Relaxed structures from a DFT study of SiH2(NEt2)2 adsorbed on TiN(111), with a full layer of O in the places of the next N, and H on one O in three

They can include metastable forms and reference structures, such as a clean host or a free molecule. Learned potentials proposed many of the starting structures, and made any amorphous part.

A slab (C8H29N65O42SiTi84), relaxed in r2SCAN+rVV10 with the first 84 atoms held:
229
Lattice="13.6884 0 0 -6.8442 11.8545 0 0 0 34" pbc="T T F"
O 4.563 0 5
O 1.629 0.565 5
O 12.385 1.129 5
O 9.452 1.694 5
O 6.518 2.258 5
O 3.585 2.822 5
O 0.652 3.387 5
O -2.281 3.951 5
O 8.474 4.516 5
O 5.541 5.08 5
O 2.607 5.645 5
O -0.326 6.21 5
O -3.259 6.774 5
O 7.496 7.338 5
O 4.563 7.903 5
O 1.63 8.467 5
O -1.304 9.032 5
O -4.237 9.597 5
O 6.518 10.161 5
O 3.585 10.726 5
O 0.652 11.29 5
Ti 9.126 0 5.95
Ti 6.192 0.565 5.95
Ti 3.259 1.129 5.95
Ti 0.326 1.694 5.95
Ti 11.081 2.258 5.95
Ti 8.148 2.822 5.95
Ti 5.215 3.387 5.95
Ti 2.281 3.951 5.95
Ti -0.652 4.516 5.95
Ti 10.103 5.08 5.95
Ti 7.17 5.645 5.95
Ti 4.237 6.21 5.95
Ti 1.304 6.774 5.95
Ti -1.63 7.338 5.95
Ti -4.563 7.903 5.95
Ti 6.192 8.467 5.95
Ti 3.259 9.032 5.95
Ti 0.326 9.597 5.95
Ti -2.607 10.161 5.95
Ti -5.541 10.726 5.95
Ti 5.215 11.29 5.95
N 0 0 7.17
N 10.755 0.565 7.17
N 7.822 1.129 7.17
N 4.889 1.694 7.17
N 1.956 2.258 7.17
N -0.978 2.822 7.17
N 9.777 3.387 7.17
N 6.844 3.951 7.17
N 3.911 4.516 7.17
N 0.978 5.08 7.17
N -1.956 5.645 7.17
N 8.8 6.21 7.17
N 5.867 6.774 7.17
N 2.933 7.338 7.17
N 0 7.903 7.17
N -2.933 8.467 7.17
N 7.822 9.032 7.17
N 4.889 9.597 7.17
N 1.956 10.161 7.17
N -0.978 10.726 7.17
N -3.911 11.29 7.17
Ti 4.563 0 8.389
Ti 1.629 0.565 8.389
Ti 12.385 1.129 8.389
Ti 9.452 1.694 8.389
Ti 6.518 2.258 8.389
Ti 3.585 2.822 8.389
Ti 0.652 3.387 8.389
Ti -2.281 3.951 8.389
Ti 8.474 4.516 8.389
Ti 5.541 5.08 8.389
Ti 2.607 5.645 8.389
Ti -0.326 6.21 8.389
Ti -3.259 6.774 8.389
Ti 7.496 7.338 8.389
Ti 4.563 7.903 8.389
Ti 1.63 8.467 8.389
Ti -1.304 9.032 8.389
Ti -4.237 9.597 8.389
Ti 6.518 10.161 8.389
Ti 3.585 10.726 8.389
Ti 0.652 11.29 8.389
N 9.125 0.001 9.611
N 6.199 0.564 9.612
N 3.262 1.125 9.612
N 0.325 1.695 9.613
N 11.088 2.259 9.613
N 8.15 2.819 9.612
N 5.214 3.389 9.613
N 2.288 3.952 9.613
N -0.65 4.512 9.612
N 10.102 5.082 9.614
N 7.178 5.645 9.614
N 4.239 6.205 9.612
N 1.302 6.776 9.613
N -1.623 7.339 9.614
N -4.56 7.899 9.612
N 6.192 8.468 9.612
N 3.266 9.032 9.613
N 0.327 9.592 9.612
N -2.608 10.162 9.613
N -5.534 10.725 9.612
N 5.217 11.285 9.612
Ti 10.761 0.562 10.832
Ti 4.895 1.689 10.834
Ti 1.961 2.257 10.834
Ti 9.782 3.385 10.835
Ti 6.851 3.951 10.836
Ti 0.983 5.078 10.834
Ti -1.952 5.643 10.836
Ti 5.872 6.771 10.835
Ti 2.937 7.336 10.834
Ti -2.927 8.464 10.835
Ti 7.826 9.029 10.835
Ti 4.896 9.593 10.848
Ti 1.962 10.157 10.832
Ti -0.975 10.724 10.834
Ti -3.909 11.288 10.849
Ti -6.837 11.851 10.834
Ti 7.827 1.128 10.85
Ti -0.973 2.822 10.852
Ti 3.917 4.515 10.852
Ti 8.806 6.211 10.851
Ti 0.005 7.902 10.853
N 1.644 0.553 12.066
N 12.392 1.138 12.065
N 9.445 1.69 12.061
N 6.531 2.249 12.064
N 3.592 2.833 12.067
N 0.644 3.381 12.067
N -2.268 3.942 12.068
N 8.479 4.519 12.072
N 5.533 5.075 12.067
N 2.62 5.635 12.068
N -0.32 6.221 12.07
N -3.268 6.767 12.069
N 7.51 7.326 12.068
N 4.569 7.914 12.068
N 1.621 8.462 12.067
N -1.291 9.021 12.069
N -4.23 9.607 12.068
N 6.509 10.155 12.067
N 3.596 10.716 12.065
N 0.657 11.297 12.061
N -2.284 11.85 12.068
Ti 3.282 1.202 13.242
Ti 0.392 1.637 13.245
Ti 11.006 2.231 13.246
Ti 5.281 3.333 13.246
Ti 2.205 3.923 13.25
Ti 10.165 5.021 13.249
Ti 1.369 6.72 13.25
Ti -4.544 7.981 13.249
Ti 6.259 8.414 13.247
Ti 3.183 9.006 13.248
Ti 0.343 9.675 13.249
Ti -2.539 10.112 13.248
Ti 5.23 11.368 13.247
Ti 2.325 11.819 13.245
Ti 6.148 0.546 13.26
Ti 8.16 2.868 13.264
Ti -0.634 4.595 13.25
Ti 7.096 5.614 13.252
Ti 4.257 6.288 13.25
Ti -1.708 7.311 13.255
Ti -5.616 10.697 13.25
O 10.763 0.563 14.259
O 4.9 1.692 14.268
O 1.963 2.253 14.268
O 9.784 3.379 14.278
O 6.849 3.95 14.269
O 0.985 5.077 14.271
O -1.951 5.64 14.271
O 5.874 6.771 14.27
O 2.94 7.338 14.27
O -2.927 8.468 14.271
O 7.829 9.029 14.271
O 1.962 10.159 14.265
O -0.972 10.727 14.273
O -6.84 11.852 14.27
O 7.834 1.11 14.38
O -0.972 2.818 14.381
O 3.915 4.511 14.382
O 8.805 6.206 14.384
O 0.005 7.903 14.383
O 4.892 9.595 14.382
O -3.907 11.286 14.382
H -0.962 2.822 15.343
H 3.906 4.509 15.345
H 8.81 6.218 15.346
H 0.008 7.916 15.345
H 4.894 9.588 15.344
H -3.905 11.258 15.345
H 7.87 1.038 15.432
H 4.953 0.347 16.238
H 2.844 10.996 16.205
H 9.946 1.682 16.393
H 2.983 1.783 16.376
H 8.149 3.147 16.419
H 6.522 2.578 16.705
N 8.018 1.149 16.989
H 0.294 10.556 17.012
C 7.539 2.548 17.102
C 3.192 11.508 17.102
H 4.283 11.557 17.067
C 4.466 0.448 17.212
C 9.49 1.07 17.178
C 3.658 1.739 17.233
H 4.325 2.604 17.18
H -3.064 11.443 17.31
Si 0.249 11.764 17.87
H 2.915 10.914 17.976
H 9.764 1.511 18.145
H 3.058 1.828 18.14
N 5.498 0.38 18.243
C 7.574 3.15 18.499
H 7.193 4.173 18.464
H 8.586 3.192 18.904
H 6.949 2.587 19.193
H 0.908 11.51 19.18
H -3.741 11.481 19.508
C 5.052 0.593 19.615
H 4.639 1.604 19.727
H -2.423 10.413 20.001
C -2.819 11.426 20.089
H 5.93 0.548 20.263
H -3.078 11.607 21.134

A slab (C8H29N65O42SiTi84), relaxed in r2SCAN+rVV10 with the first 84 atoms held:
229
Lattice="13.6884 0 0 -6.8442 11.8545 0 0 0 34" pbc="T T F"
O 4.563 0 5
O 1.629 0.565 5
O 12.385 1.129 5
O 9.452 1.694 5
O 6.518 2.258 5
O 3.585 2.822 5
O 0.652 3.387 5
O -2.281 3.951 5
O 8.474 4.516 5
O 5.541 5.08 5
O 2.607 5.645 5
O -0.326 6.21 5
O -3.259 6.774 5
O 7.496 7.338 5
O 4.563 7.903 5
O 1.63 8.467 5
O -1.304 9.032 5
O -4.237 9.597 5
O 6.518 10.161 5
O 3.585 10.726 5
O 0.652 11.29 5
Ti 9.126 0 5.95
Ti 6.192 0.565 5.95
Ti 3.259 1.129 5.95
Ti 0.326 1.694 5.95
Ti 11.081 2.258 5.95
Ti 8.148 2.822 5.95
Ti 5.215 3.387 5.95
Ti 2.281 3.951 5.95
Ti -0.652 4.516 5.95
Ti 10.103 5.08 5.95
Ti 7.17 5.645 5.95
Ti 4.237 6.21 5.95
Ti 1.304 6.774 5.95
Ti -1.63 7.338 5.95
Ti -4.563 7.903 5.95
Ti 6.192 8.467 5.95
Ti 3.259 9.032 5.95
Ti 0.326 9.597 5.95
Ti -2.607 10.161 5.95
Ti -5.541 10.726 5.95
Ti 5.215 11.29 5.95
N 0 0 7.17
N 10.755 0.565 7.17
N 7.822 1.129 7.17
N 4.889 1.694 7.17
N 1.956 2.258 7.17
N -0.978 2.822 7.17
N 9.777 3.387 7.17
N 6.844 3.951 7.17
N 3.911 4.516 7.17
N 0.978 5.08 7.17
N -1.956 5.645 7.17
N 8.8 6.21 7.17
N 5.867 6.774 7.17
N 2.933 7.338 7.17
N 0 7.903 7.17
N -2.933 8.467 7.17
N 7.822 9.032 7.17
N 4.889 9.597 7.17
N 1.956 10.161 7.17
N -0.978 10.726 7.17
N -3.911 11.29 7.17
Ti 4.563 0 8.389
Ti 1.629 0.565 8.389
Ti 12.385 1.129 8.389
Ti 9.452 1.694 8.389
Ti 6.518 2.258 8.389
Ti 3.585 2.822 8.389
Ti 0.652 3.387 8.389
Ti -2.281 3.951 8.389
Ti 8.474 4.516 8.389
Ti 5.541 5.08 8.389
Ti 2.607 5.645 8.389
Ti -0.326 6.21 8.389
Ti -3.259 6.774 8.389
Ti 7.496 7.338 8.389
Ti 4.563 7.903 8.389
Ti 1.63 8.467 8.389
Ti -1.304 9.032 8.389
Ti -4.237 9.597 8.389
Ti 6.518 10.161 8.389
Ti 3.585 10.726 8.389
Ti 0.652 11.29 8.389
N 9.124 0.002 9.613
N 6.2 0.564 9.613
N 3.261 1.125 9.612
N 0.325 1.695 9.613
N 11.088 2.259 9.613
N 8.15 2.819 9.612
N 5.214 3.388 9.613
N 2.288 3.953 9.614
N -0.649 4.512 9.613
N 10.103 5.083 9.614
N 7.176 5.644 9.612
N 4.238 6.204 9.612
N 1.302 6.776 9.613
N -1.622 7.338 9.613
N -4.56 7.898 9.612
N 6.191 8.468 9.612
N 3.266 9.032 9.612
N 0.327 9.592 9.612
N -2.608 10.163 9.613
N -5.534 10.726 9.612
N 5.217 11.286 9.612
Ti 10.76 0.563 10.833
Ti 7.828 1.13 10.849
Ti 4.894 1.689 10.836
Ti 1.959 2.257 10.834
Ti 9.784 3.384 10.835
Ti 6.849 3.95 10.835
Ti 3.918 4.513 10.849
Ti 0.984 5.08 10.837
Ti -1.949 5.644 10.836
Ti 8.801 6.207 10.847
Ti 5.872 6.77 10.835
Ti 2.938 7.335 10.833
Ti -2.926 8.463 10.834
Ti 7.826 9.03 10.832
Ti 4.894 9.595 10.85
Ti 1.96 10.157 10.832
Ti -0.973 10.725 10.836
Ti -6.839 11.852 10.834
Ti -0.973 2.822 10.852
Ti 0.005 7.902 10.852
Ti -3.906 11.289 10.851
N 1.642 0.555 12.067
N 12.391 1.139 12.069
N 9.443 1.687 12.067
N 6.532 2.245 12.069
N 3.59 2.834 12.069
N 0.644 3.381 12.067
N -2.269 3.941 12.067
N 8.48 4.526 12.068
N 5.531 5.074 12.067
N 2.617 5.638 12.07
N -0.32 6.221 12.07
N -3.261 6.769 12.068
N 7.51 7.326 12.066
N 4.569 7.911 12.065
N 1.622 8.46 12.064
N -1.291 9.021 12.067
N -4.232 9.606 12.064
N 6.509 10.155 12.066
N 3.599 10.716 12.063
N 0.657 11.297 12.068
N -2.289 11.85 12.067
Ti 5.28 3.333 13.247
Ti -0.633 4.59 13.246
Ti 10.169 5.028 13.247
Ti -4.544 7.978 13.244
Ti 6.256 8.412 13.244
Ti 3.189 9.003 13.24
Ti -2.545 10.111 13.239
Ti -5.617 10.697 13.247
Ti 2.345 11.799 13.242
Ti 6.117 0.533 13.255
Ti 3.279 1.206 13.252
Ti 0.391 1.64 13.25
Ti 11.005 2.23 13.252
Ti 8.166 2.899 13.25
Ti 2.205 3.925 13.252
Ti 7.095 5.615 13.251
Ti 4.253 6.287 13.25
Ti 1.35 6.735 13.26
Ti -1.682 7.317 13.269
Ti 0.338 9.652 13.257
Ti 5.233 11.368 13.25
O 10.759 0.559 14.27
O 4.897 1.69 14.27
O 1.962 2.256 14.271
O 9.784 3.385 14.269
O 6.851 3.947 14.27
O 0.988 5.077 14.265
O -1.952 5.641 14.268
O 5.873 6.771 14.268
O 2.942 7.337 14.271
O -2.934 8.459 14.254
O 7.83 9.027 14.268
O 1.969 10.155 14.25
O -0.968 10.722 14.271
O -6.838 11.85 14.269
O 7.829 1.122 14.385
O -0.974 2.822 14.384
O 3.916 4.512 14.384
O 8.805 6.206 14.382
O 0.009 7.91 14.42
O 4.894 9.592 14.381
O -3.915 11.289 14.377
H 7.843 1.129 15.348
H -0.979 2.829 15.347
H 3.929 4.501 15.346
H 8.803 6.198 15.344
H 4.906 9.585 15.344
H -3.942 11.269 15.34
H 0.038 7.965 15.426
H -2.405 10.126 16.17
H -0.819 5.733 16.342
H 2.238 8.57 16.255
H 1.66 6.444 16.434
H 0.644 10.554 16.384
H -4.783 9.465 16.608
H -2.551 8.481 16.68
H 0.362 4.548 16.89
H 2.295 10.876 16.924
H 6.052 0.239 17.017
C -2.668 9.509 17.036
H 4.309 0.424 17.092
C -0.12 5.495 17.145
N 0.485 7.967 17.218
C 1.688 8.837 17.162
C 1.381 10.322 17.153
C 0.96 6.558 17.269
C -4.121 9.729 17.438
C 5.212 0.354 17.703
H -4.32 10.768 17.715
H 2.344 8.602 18.016
H -0.681 5.355 18.067
N -1.702 9.736 18.101
H 1.008 10.673 18.117
H 5.317 1.304 18.231
H 1.547 6.394 18.188
H -4.385 9.109 18.298
Si -0.662 8.446 18.483
H -1.464 7.232 18.746
C -1.698 11.06 18.706
H -2.59 11.194 19.334
H -0.844 11.115 19.385
H 0.103 8.845 19.699

A slab (C8H29N65O42SiTi84), relaxed in r2SCAN+rVV10 with the first 84 atoms held:
229
Lattice="13.6884 0 0 -6.8442 11.8545 0 0 0 34" pbc="T T F"
O 4.563 0 5
O 1.629 0.565 5
O 12.385 1.129 5
O 9.452 1.694 5
O 6.518 2.258 5
O 3.585 2.822 5
O 0.652 3.387 5
O -2.281 3.951 5
O 8.474 4.516 5
O 5.541 5.08 5
O 2.607 5.645 5
O -0.326 6.21 5
O -3.259 6.774 5
O 7.496 7.338 5
O 4.563 7.903 5
O 1.63 8.467 5
O -1.304 9.032 5
O -4.237 9.597 5
O 6.518 10.161 5
O 3.585 10.726 5
O 0.652 11.29 5
Ti 9.126 0 5.95
Ti 6.192 0.565 5.95
Ti 3.259 1.129 5.95
Ti 0.326 1.694 5.95
Ti 11.081 2.258 5.95
Ti 8.148 2.822 5.95
Ti 5.215 3.387 5.95
Ti 2.281 3.951 5.95
Ti -0.652 4.516 5.95
Ti 10.103 5.08 5.95
Ti 7.17 5.645 5.95
Ti 4.237 6.21 5.95
Ti 1.304 6.774 5.95
Ti -1.63 7.338 5.95
Ti -4.563 7.903 5.95
Ti 6.192 8.467 5.95
Ti 3.259 9.032 5.95
Ti 0.326 9.597 5.95
Ti -2.607 10.161 5.95
Ti -5.541 10.726 5.95
Ti 5.215 11.29 5.95
N 0 0 7.17
N 10.755 0.565 7.17
N 7.822 1.129 7.17
N 4.889 1.694 7.17
N 1.956 2.258 7.17
N -0.978 2.822 7.17
N 9.777 3.387 7.17
N 6.844 3.951 7.17
N 3.911 4.516 7.17
N 0.978 5.08 7.17
N -1.956 5.645 7.17
N 8.8 6.21 7.17
N 5.867 6.774 7.17
N 2.933 7.338 7.17
N 0 7.903 7.17
N -2.933 8.467 7.17
N 7.822 9.032 7.17
N 4.889 9.597 7.17
N 1.956 10.161 7.17
N -0.978 10.726 7.17
N -3.911 11.29 7.17
Ti 4.563 0 8.389
Ti 1.629 0.565 8.389
Ti 12.385 1.129 8.389
Ti 9.452 1.694 8.389
Ti 6.518 2.258 8.389
Ti 3.585 2.822 8.389
Ti 0.652 3.387 8.389
Ti -2.281 3.951 8.389
Ti 8.474 4.516 8.389
Ti 5.541 5.08 8.389
Ti 2.607 5.645 8.389
Ti -0.326 6.21 8.389
Ti -3.259 6.774 8.389
Ti 7.496 7.338 8.389
Ti 4.563 7.903 8.389
Ti 1.63 8.467 8.389
Ti -1.304 9.032 8.389
Ti -4.237 9.597 8.389
Ti 6.518 10.161 8.389
Ti 3.585 10.726 8.389
Ti 0.652 11.29 8.389
N 9.125 0.002 9.613
N 6.2 0.564 9.613
N 3.261 1.125 9.611
N 0.325 1.695 9.613
N 11.088 2.259 9.613
N 8.151 2.818 9.612
N 5.213 3.389 9.613
N 2.289 3.951 9.613
N -0.649 4.512 9.613
N 10.103 5.082 9.613
N 7.177 5.645 9.613
N 4.239 6.206 9.611
N 1.303 6.775 9.612
N -1.623 7.339 9.614
N -4.56 7.898 9.612
N 6.191 8.469 9.612
N 3.265 9.032 9.612
N 0.327 9.592 9.613
N -2.608 10.162 9.612
N -5.534 10.725 9.612
N 5.217 11.286 9.612
Ti 10.76 0.563 10.834
Ti 4.894 1.691 10.833
Ti 1.961 2.257 10.834
Ti 9.784 3.383 10.835
Ti 6.849 3.95 10.834
Ti 3.917 4.518 10.849
Ti 0.983 5.077 10.834
Ti -1.951 5.642 10.835
Ti 5.873 6.771 10.834
Ti 2.937 7.337 10.834
Ti -2.926 8.464 10.835
Ti 7.825 9.03 10.833
Ti 4.891 9.595 10.849
Ti 1.959 10.158 10.835
Ti -0.974 10.723 10.835
Ti -6.839 11.85 10.833
Ti 7.827 1.128 10.852
Ti -0.972 2.821 10.854
Ti 8.806 6.209 10.852
Ti 0.007 7.9 10.85
Ti -3.905 11.289 10.851
N 1.642 0.557 12.062
N 12.392 1.139 12.068
N 9.445 1.688 12.068
N 6.532 2.249 12.066
N 3.591 2.829 12.069
N 0.645 3.381 12.068
N -2.267 3.94 12.07
N 8.481 4.526 12.069
N 5.532 5.075 12.067
N 2.621 5.633 12.067
N -0.32 6.22 12.069
N -3.267 6.768 12.068
N 7.509 7.328 12.067
N 4.569 7.914 12.066
N 1.619 8.462 12.067
N -1.294 9.025 12.071
N -4.23 9.604 12.063
N 6.513 10.156 12.065
N 3.599 10.715 12.066
N 0.658 11.299 12.068
N -2.289 11.849 12.065
Ti 6.119 0.536 13.245
Ti 0.393 1.638 13.248
Ti 5.279 3.332 13.245
Ti 10.171 5.026 13.249
Ti 4.256 6.289 13.248
Ti 1.37 6.72 13.246
Ti -4.545 7.981 13.248
Ti 6.259 8.418 13.242
Ti 3.182 9.003 13.249
Ti -5.591 10.705 13.249
Ti 5.237 11.366 13.248
Ti 2.348 11.799 13.247
Ti 3.272 1.182 13.259
Ti 11.006 2.228 13.255
Ti 8.167 2.901 13.25
Ti 2.207 3.919 13.252
Ti -0.631 4.594 13.252
Ti 7.094 5.618 13.251
Ti -1.707 7.313 13.252
Ti 0.341 9.675 13.251
Ti -2.562 10.123 13.259
O 10.764 0.558 14.271
O 4.899 1.695 14.262
O 1.966 2.254 14.27
O 9.784 3.384 14.272
O 6.85 3.948 14.27
O 0.987 5.077 14.27
O -1.948 5.643 14.271
O 5.874 6.774 14.271
O 2.94 7.336 14.27
O -2.927 8.463 14.27
O 7.831 9.029 14.271
O 1.962 10.158 14.27
O -0.974 10.724 14.277
O -6.835 11.848 14.268
O 7.828 1.125 14.382
O -0.969 2.816 14.383
O 3.917 4.514 14.381
O 8.804 6.206 14.383
O 0.006 7.899 14.383
O 4.889 9.592 14.374
O -3.919 11.285 14.376
H 7.838 1.121 15.344
H -0.952 2.8 15.345
H 3.917 4.521 15.343
H 8.803 6.197 15.345
H 0.019 7.885 15.345
H 4.872 9.609 15.337
H -3.967 11.29 15.414
H 4.837 0.089 16.161
H 7.077 10.279 16.168
H 6.174 8.043 16.479
H -4.201 9.262 16.66
H -2.509 9.678 16.684
H 1.175 1.155 16.784
H 3.799 1.348 16.778
C 4.198 0.352 17.008
H 5.547 10.444 17.007
N -3.799 11.275 17.015
C 6.582 10.073 17.119
C -3.457 9.851 17.205
C 6.565 8.567 17.355
H 7.578 8.2 17.533
Si 1.611 0.129 17.765
H 5.767 1.222 18.183
H 5.949 8.291 18.213
N 7.264 10.829 18.162
C 5.044 0.408 18.273
H -1.237 11.34 18.416
H -3.129 8.287 18.646
C -3.377 9.351 18.644
H 1.968 0.799 19.045
H 4.643 10.466 19.104
H 4.442 0.588 19.165
H -4.335 9.47 19.151
H -2.618 9.873 19.225
H 12.032 0.257 19.444
C 6.774 10.64 19.521
C 5.323 11.062 19.715
H 6.891 9.59 19.82
H -6.276 11.221 20.191
H 5.026 10.933 20.758

A slab (C8H29N65O42SiTi84), relaxed in r2SCAN+rVV10 with the first 84 atoms held:
229
Lattice="13.6884 0 0 -6.8442 11.8545 0 0 0 34" pbc="T T F"
O 4.563 0 5
O 1.629 0.565 5
O 12.385 1.129 5
O 9.452 1.694 5
O 6.518 2.258 5
O 3.585 2.822 5
O 0.652 3.387 5
O -2.281 3.951 5
O 8.474 4.516 5
O 5.541 5.08 5
O 2.607 5.645 5
O -0.326 6.21 5
O -3.259 6.774 5
O 7.496 7.338 5
O 4.563 7.903 5
O 1.63 8.467 5
O -1.304 9.032 5
O -4.237 9.597 5
O 6.518 10.161 5
O 3.585 10.726 5
O 0.652 11.29 5
Ti 9.126 0 5.95
Ti 6.192 0.565 5.95
Ti 3.259 1.129 5.95
Ti 0.326 1.694 5.95
Ti 11.081 2.258 5.95
Ti 8.148 2.822 5.95
Ti 5.215 3.387 5.95
Ti 2.281 3.951 5.95
Ti -0.652 4.516 5.95
Ti 10.103 5.08 5.95
Ti 7.17 5.645 5.95
Ti 4.237 6.21 5.95
Ti 1.304 6.774 5.95
Ti -1.63 7.338 5.95
Ti -4.563 7.903 5.95
Ti 6.192 8.467 5.95
Ti 3.259 9.032 5.95
Ti 0.326 9.597 5.95
Ti -2.607 10.161 5.95
Ti -5.541 10.726 5.95
Ti 5.215 11.29 5.95
N 0 0 7.17
N 10.755 0.565 7.17
N 7.822 1.129 7.17
N 4.889 1.694 7.17
N 1.956 2.258 7.17
N -0.978 2.822 7.17
N 9.777 3.387 7.17
N 6.844 3.951 7.17
N 3.911 4.516 7.17
N 0.978 5.08 7.17
N -1.956 5.645 7.17
N 8.8 6.21 7.17
N 5.867 6.774 7.17
N 2.933 7.338 7.17
N 0 7.903 7.17
N -2.933 8.467 7.17
N 7.822 9.032 7.17
N 4.889 9.597 7.17
N 1.956 10.161 7.17
N -0.978 10.726 7.17
N -3.911 11.29 7.17
Ti 4.563 0 8.389
Ti 1.629 0.565 8.389
Ti 12.385 1.129 8.389
Ti 9.452 1.694 8.389
Ti 6.518 2.258 8.389
Ti 3.585 2.822 8.389
Ti 0.652 3.387 8.389
Ti -2.281 3.951 8.389
Ti 8.474 4.516 8.389
Ti 5.541 5.08 8.389
Ti 2.607 5.645 8.389
Ti -0.326 6.21 8.389
Ti -3.259 6.774 8.389
Ti 7.496 7.338 8.389
Ti 4.563 7.903 8.389
Ti 1.63 8.467 8.389
Ti -1.304 9.032 8.389
Ti -4.237 9.597 8.389
Ti 6.518 10.161 8.389
Ti 3.585 10.726 8.389
Ti 0.652 11.29 8.389
N 9.125 0.002 9.613
N 6.2 0.565 9.613
N 3.261 1.125 9.612
N 0.325 1.695 9.613
N 11.088 2.258 9.613
N 8.15 2.818 9.613
N 5.213 3.388 9.613
N 2.289 3.951 9.612
N -0.65 4.511 9.611
N 10.102 5.082 9.612
N 7.176 5.644 9.613
N 4.239 6.205 9.612
N 1.303 6.776 9.612
N -1.623 7.339 9.612
N -4.561 7.899 9.612
N 6.191 8.469 9.613
N 3.266 9.033 9.613
N 0.328 9.593 9.612
N -2.608 10.163 9.612
N -5.534 10.726 9.613
N 5.217 11.286 9.613
Ti 10.76 0.563 10.835
Ti 4.894 1.69 10.835
Ti 1.959 2.256 10.834
Ti 9.784 3.383 10.835
Ti 6.847 3.949 10.834
Ti 0.984 5.077 10.831
Ti -1.953 5.643 10.832
Ti 5.872 6.771 10.834
Ti 2.938 7.337 10.833
Ti -2.928 8.464 10.832
Ti 7.826 9.031 10.834
Ti 1.961 10.158 10.835
Ti -0.973 10.725 10.834
Ti -6.838 11.851 10.836
Ti 7.827 1.129 10.852
Ti -0.972 2.821 10.852
Ti 3.917 4.514 10.851
Ti 8.804 6.208 10.851
Ti 0.006 7.903 10.85
Ti 4.894 9.596 10.852
Ti -3.905 11.289 10.852
N 1.643 0.554 12.069
N 12.391 1.139 12.07
N 9.444 1.688 12.069
N 6.531 2.248 12.069
N 3.592 2.832 12.068
N 0.645 3.38 12.065
N -2.27 3.941 12.067
N 8.48 4.525 12.068
N 5.531 5.074 12.067
N 2.621 5.636 12.066
N -0.319 6.219 12.063
N -3.266 6.767 12.065
N 7.508 7.328 12.066
N 4.569 7.913 12.069
N 1.622 8.463 12.066
N -1.29 9.022 12.065
N -4.232 9.607 12.066
N 6.511 10.155 12.069
N 3.599 10.715 12.069
N 0.658 11.299 12.07
N -2.289 11.85 12.067
Ti 0.391 1.64 13.25
Ti 5.28 3.333 13.25
Ti 2.207 3.925 13.247
Ti -0.634 4.591 13.241
Ti 10.171 5.028 13.249
Ti 7.093 5.616 13.249
Ti 1.367 6.724 13.246
Ti -1.7 7.311 13.249
Ti -4.545 7.978 13.243
Ti 6.259 8.413 13.249
Ti -2.543 10.109 13.243
Ti 2.347 11.8 13.248
Ti 6.117 0.535 13.253
Ti 3.278 1.206 13.253
Ti 11.006 2.23 13.254
Ti 8.167 2.901 13.252
Ti 4.255 6.286 13.251
Ti 3.183 9.004 13.253
Ti 0.343 9.67 13.256
Ti -5.615 10.697 13.255
Ti 5.233 11.367 13.252
O 10.762 0.562 14.271
O 4.896 1.69 14.271
O 1.961 2.258 14.271
O 9.786 3.387 14.272
O 6.851 3.949 14.271
O 0.985 5.08 14.262
O -1.945 5.644 14.272
O 5.874 6.771 14.269
O 2.939 7.334 14.268
O -2.925 8.463 14.262
O 7.833 9.026 14.274
O 1.963 10.158 14.269
O -0.974 10.721 14.272
O -6.837 11.852 14.271
O 7.827 1.125 14.383
O -0.971 2.823 14.382
O 3.913 4.512 14.383
O 8.797 6.204 14.371
O 0.004 7.896 14.37
O 4.894 9.592 14.383
O -3.904 11.287 14.378
H 7.829 1.119 15.345
H -0.973 2.838 15.345
H 3.9 4.506 15.346
H 8.78 6.207 15.335
H 0.002 7.861 15.342
H 4.891 9.587 15.345
H -3.885 11.26 15.342
H -3.457 7.306 16.274
H -0.186 5.299 16.362
H 1.469 3.457 16.582
H -4.056 9.453 16.636
H -2.384 10.024 16.669
H 0.01 7.556 16.936
H -2.771 5.89 17.041
H -0.874 3.934 17.228
C -3.309 6.82 17.248
C -0.122 4.74 17.297
H 8.502 5.729 17.311
C -3.279 9.875 17.279
C 1.274 4.141 17.413
H 2.016 4.942 17.384
H -3.625 10.846 17.647
C 9.035 6.492 17.888
H 8.385 7.366 17.953
N -2.452 7.649 18.09
Si -0.782 7.274 18.181
H 1.403 3.591 18.348
N -0.487 5.606 18.416
C -2.981 8.954 18.462
H 9.177 6.091 18.895
H -3.892 8.827 19.059
H -2.248 9.432 19.118
H -0.244 8.163 19.24
H -2 4.47 19.347
C -0.998 4.874 19.57
H -0.351 4.007 19.745
H -1.739 6.553 20.73
C -1.059 5.705 20.838
H -0.072 6.09 21.099
H -1.422 5.095 21.666
